Relaxed structures: P63/mmc Dy(0001) on P63/mmc Hf(0001)

7 cells of Dy(0001) on 9 of Hf(0001), with [41-50] along [11-20]; the film is strained by −0.3% and −0.3% in the plane and +0.3% along its normal. The learned potential PET-MAD placed the film on the substrate, for up to three pairs of terminations. DFT then relaxed up to 6 Å on each side of the interface, with the rest of the substrate held and the rest of the film rigid, and the same atoms of each slab alone.

The interface (Dy35Hf45), relaxed in r2SCAN+rVV10:
80
Lattice="9.5482 0 0 -4.7741 8.269 0 0 0 38.4" pbc="T T F"
Hf 1.588 0.919 7.085
Hf 4.771 0.919 7.085
Hf 7.953 0.919 7.085
Hf -0.003 3.675 7.085
Hf 3.179 3.675 7.085
Hf 6.362 3.675 7.085
Hf -1.595 6.431 7.085
Hf 1.588 6.431 7.085
Hf 4.771 6.431 7.085
Hf -0.001 1.836 9.506
Hf 3.182 1.836 9.506
Hf 6.365 1.836 9.506
Hf -1.592 4.593 9.506
Hf 1.591 4.593 9.506
Hf 4.773 4.593 9.506
Hf -3.183 7.349 9.506
Hf -0.001 7.349 9.506
Hf 3.182 7.349 9.506
Hf 1.591 0.919 12.069
Hf 4.774 0.919 12.069
Hf 7.957 0.919 12.069
Hf 0 3.675 12.069
Hf 3.183 3.675 12.069
Hf 6.365 3.675 12.069
Hf -1.591 6.431 12.069
Hf 1.591 6.431 12.069
Hf 4.774 6.431 12.069
Hf -0.002 1.791 14.607
Hf 6.363 1.836 14.592
Hf 3.137 1.863 14.607
Hf -1.598 4.591 14.591
Hf 1.568 4.613 14.595
Hf 4.772 4.594 14.592
Hf 3.177 7.329 14.594
Hf -3.144 7.379 14.604
Hf 0.022 7.355 14.593
Hf 7.869 0.857 17.022
Hf 4.726 0.968 16.984
Hf -0.033 3.623 16.992
Hf 6.358 3.675 16.982
Hf 3.162 3.782 17.022
Hf -1.501 6.394 17.015
Hf 4.836 6.443 16.987
Hf 1.589 6.44 17.101
Hf 1.588 0.924 17.155
Dy 5.7 0.1 19.817
Dy -0.394 1.4 19.827
Dy 3.023 2.439 19.838
Dy 0.296 4.902 19.823
Dy 3.613 6.087 19.826
Dy -2.568 7.221 19.829
Dy 6.388 3.687 20.015
Dy 1.609 0.922 22.65
Dy 2.309 4.46 22.641
Dy -0.465 6.814 22.645
Dy 5.015 2.07 22.688
Dy -1.098 3.308 22.683
Dy 5.671 5.66 22.688
Dy 2.961 8.043 22.654
Dy 5.685 0.14 25.441
Dy -0.453 1.321 25.441
Dy 2.957 2.502 25.441
Dy 6.367 3.683 25.441
Dy 0.229 4.865 25.441
Dy 3.639 6.046 25.441
Dy -2.499 7.227 25.441
Dy 1.598 0.923 28.309
Dy 5.008 2.105 28.309
Dy -1.13 3.286 28.309
Dy 2.28 4.467 28.309
Dy 5.69 5.649 28.309
Dy -0.448 6.83 28.309
Dy 2.962 8.011 28.309
Dy 5.698 0.133 31.058
Dy -0.441 1.315 31.058
Dy 2.97 2.496 31.058
Dy 6.38 3.677 31.058
Dy 0.241 4.858 31.058
Dy 3.651 6.04 31.058
Dy -2.487 7.221 31.058

The strained slab of P63/mmc Dy(0001) alone (Dy35), relaxed in r2SCAN+rVV10:
35
Lattice="9.5482 0 0 -4.7741 8.269 0 0 0 25.6" pbc="T T F"
Dy 5.706 0.141 7.254
Dy -0.432 1.322 7.254
Dy 2.978 2.503 7.254
Dy 6.388 3.685 7.254
Dy 0.25 4.866 7.254
Dy 3.66 6.047 7.254
Dy -2.478 7.229 7.254
Dy 1.607 0.935 9.981
Dy 5.017 2.117 9.981
Dy -1.121 3.298 9.981
Dy 2.289 4.479 9.981
Dy 5.699 5.66 9.981
Dy -0.439 6.842 9.981
Dy 2.971 8.023 9.981
Dy 5.707 0.152 12.801
Dy -0.431 1.333 12.801
Dy 2.979 2.514 12.801
Dy 6.389 3.695 12.801
Dy 0.251 4.877 12.801
Dy 3.661 6.058 12.801
Dy -2.477 7.239 12.801
Dy 1.62 0.935 15.669
Dy 5.03 2.117 15.669
Dy -1.108 3.298 15.669
Dy 2.302 4.479 15.669
Dy 5.712 5.66 15.669
Dy -0.426 6.842 15.669
Dy 2.984 8.023 15.669
Dy 5.72 0.145 18.418
Dy -0.418 1.326 18.418
Dy 2.992 2.508 18.418
Dy 6.402 3.689 18.418
Dy 0.264 4.87 18.418
Dy 3.674 6.052 18.418
Dy -2.464 7.233 18.418
